Relaxed structures from a DFT study of one Pd atom on free-standing monolayer 1H-WSe2 with two Se vacancies, one in each face and as close as they can be

They can include metastable forms and reference structures, such as a clean host or a free molecule. Learned potentials proposed many of the starting structures, and made any amorphous part.

A slab (PdSe52W27), relaxed in r2SCAN+rVV10:
80
Lattice="14.8463 8.5715 0 -14.8463 8.5715 0 0 0 17" pbc="T T F"
Se -1.596 2.765 6.639
Se 1.593 2.765 6.639
Se -4.934 2.872 6.624
Se 4.931 2.872 6.624
Se -6.605 5.74 6.625
Se -3.287 5.706 6.625
Se -0.001 5.702 6.629
Se 3.285 5.706 6.625
Se 6.603 5.74 6.625
Se -9.93 5.756 6.629
Se 9.928 5.756 6.629
Se -11.676 8.605 6.639
Se -8.284 8.6 6.625
Se -4.95 8.595 6.626
Se -1.65 8.59 6.625
Se 1.647 8.59 6.625
Se 4.947 8.595 6.626
Se 8.281 8.6 6.625
Se 11.673 8.605 6.64
Se -6.595 11.456 6.625
Se -3.279 11.48 6.626
Se -0.001 11.471 6.624
Se 3.277 11.48 6.626
Se 6.593 11.456 6.625
Se -1.578 14.415 6.64
Se 1.576 14.415 6.64
W -1.452 0.862 8.311
W 1.45 0.862 8.311
W -6.595 3.831 8.287
W -3.279 3.793 8.29
W -0.001 3.783 8.3
W 3.276 3.793 8.29
W 6.593 3.831 8.287
W -11.592 6.716 8.3
W -8.267 6.695 8.288
W -4.942 6.68 8.286
W -1.646 6.673 8.288
W 1.644 6.673 8.288
W 4.94 6.68 8.286
W 8.264 6.695 8.288
W 11.589 6.716 8.3
W -9.945 9.549 8.29
W -6.613 9.546 8.286
W 6.61 9.546 8.286
W 9.942 9.549 8.29
W -3.295 9.56 8.286
W -0.001 9.553 8.287
W 3.293 9.56 8.286
W -4.937 12.418 8.288
W -1.627 12.444 8.291
W 1.624 12.444 8.291
W 4.935 12.418 8.288
W -0.001 15.492 8.312
Se -6.603 5.74 9.948
Se 6.601 5.74 9.948
Se -4.95 8.595 9.945
Se -1.651 8.591 9.948
Se 1.648 8.591 9.948
Se 4.947 8.595 9.945
Se -6.596 11.455 9.948
Se 6.594 11.455 9.948
Se -1.608 2.776 9.954
Se 1.606 2.776 9.954
Se -4.94 2.875 9.952
Se 4.937 2.875 9.952
Se -3.291 5.71 9.95
Se -0.001 5.713 9.954
Se 3.288 5.71 9.95
Se -9.92 5.75 9.954
Se 9.918 5.75 9.954
Se -11.66 8.611 9.954
Se -8.278 8.601 9.95
Se 8.275 8.601 9.95
Se 11.657 8.611 9.954
Se -3.281 11.475 9.95
Se -0.001 11.464 9.952
Se 3.279 11.475 9.95
Se -1.582 14.399 9.954
Se 1.579 14.399 9.954
Pd -0.001 0.024 10.376

A slab (PdSe52W27), relaxed in r2SCAN+rVV10:
80
Lattice="14.8463 8.5715 0 -14.8463 8.5715 0 0 0 17" pbc="T T F"
Se -1.675 2.901 6.771
Se 1.673 2.901 6.771
Se -6.611 5.717 6.825
Se -3.319 5.745 6.818
Se 3.316 5.745 6.817
Se 6.608 5.717 6.825
Se -11.498 8.57 6.771
Se -8.213 8.572 6.818
Se -4.95 8.571 6.838
Se -1.648 8.56 6.825
Se 1.645 8.56 6.825
Se 4.947 8.571 6.838
Se 8.21 8.572 6.817
Se 11.496 8.57 6.771
Se -6.591 11.436 6.825
Se -3.318 11.397 6.818
Se 3.316 11.397 6.817
Se 6.589 11.436 6.825
Se -1.677 14.243 6.771
Se 1.674 14.243 6.771
Se -4.967 2.867 6.863
Se 4.965 2.867 6.863
Se -9.923 5.728 6.873
Se -0.001 5.686 6.874
Se 9.921 5.728 6.874
Se -0.001 11.409 6.863
Pd -0.001 0 8.499
W -2.018 1.165 8.5
W 2.016 1.164 8.5
W -0.001 3.72 8.5
W -6.628 3.826 8.5
W 6.625 3.826 8.5
W -3.29 3.873 8.5
W 3.288 3.874 8.5
W -11.626 6.711 8.5
W -8.23 6.687 8.5
W -4.964 6.666 8.5
W -1.678 6.673 8.5
W 1.676 6.673 8.5
W 4.961 6.666 8.5
W 8.227 6.687 8.5
W 11.623 6.711 8.5
W -9.849 9.483 8.5
W -6.593 9.536 8.5
W -3.293 9.512 8.5
W -0.001 9.491 8.5
W 3.291 9.512 8.5
W 6.591 9.536 8.5
W 9.846 9.483 8.5
W -4.942 12.354 8.5
W -1.712 12.358 8.5
W 1.709 12.358 8.5
W 4.94 12.354 8.5
W -0.001 14.813 8.5
Se -4.967 2.867 10.137
Se 4.965 2.867 10.137
Se -9.923 5.728 10.126
Se -0.001 5.686 10.126
Se 9.92 5.728 10.126
Se -0.001 11.409 10.137
Se -1.675 2.901 10.229
Se 1.673 2.901 10.229
Se -6.61 5.717 10.175
Se -3.319 5.746 10.182
Se 3.316 5.746 10.182
Se 6.608 5.717 10.175
Se -11.498 8.57 10.229
Se -8.213 8.571 10.182
Se -4.95 8.571 10.162
Se -1.648 8.56 10.175
Se 1.646 8.561 10.175
Se 4.948 8.571 10.162
Se 8.21 8.572 10.182
Se 11.496 8.57 10.229
Se -6.592 11.436 10.175
Se -3.319 11.397 10.183
Se 3.316 11.397 10.182
Se 6.589 11.436 10.175
Se -1.677 14.243 10.229
Se 1.675 14.243 10.229

A slab (PdSe52W27), relaxed in r2SCAN+rVV10:
80
Lattice="14.8463 8.5715 0 -14.8463 8.5715 0 0 0 17" pbc="T T F"
Se -3.268 5.904 6.74
Se 8.098 8.449 6.74
Se -1.602 3.009 6.764
Se 3.269 5.621 6.848
Se 6.549 5.631 6.836
Se -6.536 5.685 6.844
Se -11.555 8.474 6.838
Se 4.909 8.522 6.846
Se 11.439 8.452 6.765
Se -4.926 8.629 6.847
Se 1.663 8.577 6.84
Se -1.603 8.654 6.836
Se -6.598 11.413 6.84
Se 6.654 11.388 6.844
Se -3.234 11.499 6.849
Se 1.728 14.341 6.839
Se 1.583 2.605 6.928
Se -4.81 2.776 6.902
Se -9.825 5.672 6.864
Se 0.028 5.735 6.862
Se -8.232 8.536 6.853
Se -9.928 11.353 6.854
Se 3.337 11.431 6.852
Se 0.05 11.492 6.854
Se -4.954 14.248 6.861
Se -1.466 14.469 6.929
W -2.812 1.623 8.465
W 3.273 3.704 8.524
W -6.525 3.766 8.494
W 0.03 3.804 8.515
W -3.167 4.155 8.48
W -8.178 6.632 8.52
W 4.916 6.598 8.506
W 8.182 6.611 8.502
W -4.903 6.71 8.501
W 1.67 6.665 8.51
W -1.635 6.75 8.502
W 9.663 9.235 8.48
W -9.889 9.463 8.529
W -6.591 9.525 8.511
W 3.301 9.516 8.51
W 6.583 9.461 8.5
W -3.257 9.585 8.506
W 0.042 9.574 8.51
W -8.27 12.318 8.511
W 5.013 12.336 8.52
W -4.938 12.362 8.51
W 1.705 12.403 8.528
W -1.571 12.455 8.524
W -3.282 15.212 8.515
W -11.462 6.617 8.551
W -13.173 9.14 8.584
W 0.344 15.411 8.585
Pd -0.831 0.483 9.427
Se -4.772 2.754 10.042
Se 1.608 2.671 10.166
Se 3.275 5.637 10.175
Se 6.554 5.639 10.175
Se -9.798 5.656 10.2
Se -6.515 5.669 10.166
Se 0.025 5.745 10.159
Se -3.265 5.888 10.248
Se -8.212 8.537 10.188
Se 4.919 8.521 10.164
Se 8.114 8.454 10.248
Se -4.92 8.621 10.165
Se -1.607 8.646 10.175
Se 1.663 8.575 10.179
Se -9.914 11.368 10.186
Se -6.595 11.414 10.18
Se 3.346 11.414 10.187
Se 6.678 11.378 10.166
Se -3.245 11.486 10.175
Se 0.044 11.472 10.186
Se -4.964 14.248 10.159
Se -1.511 14.414 10.166
Se -1.602 3.01 10.256
Se -11.513 8.488 10.26
Se 11.44 8.452 10.254
Se 1.737 14.297 10.26
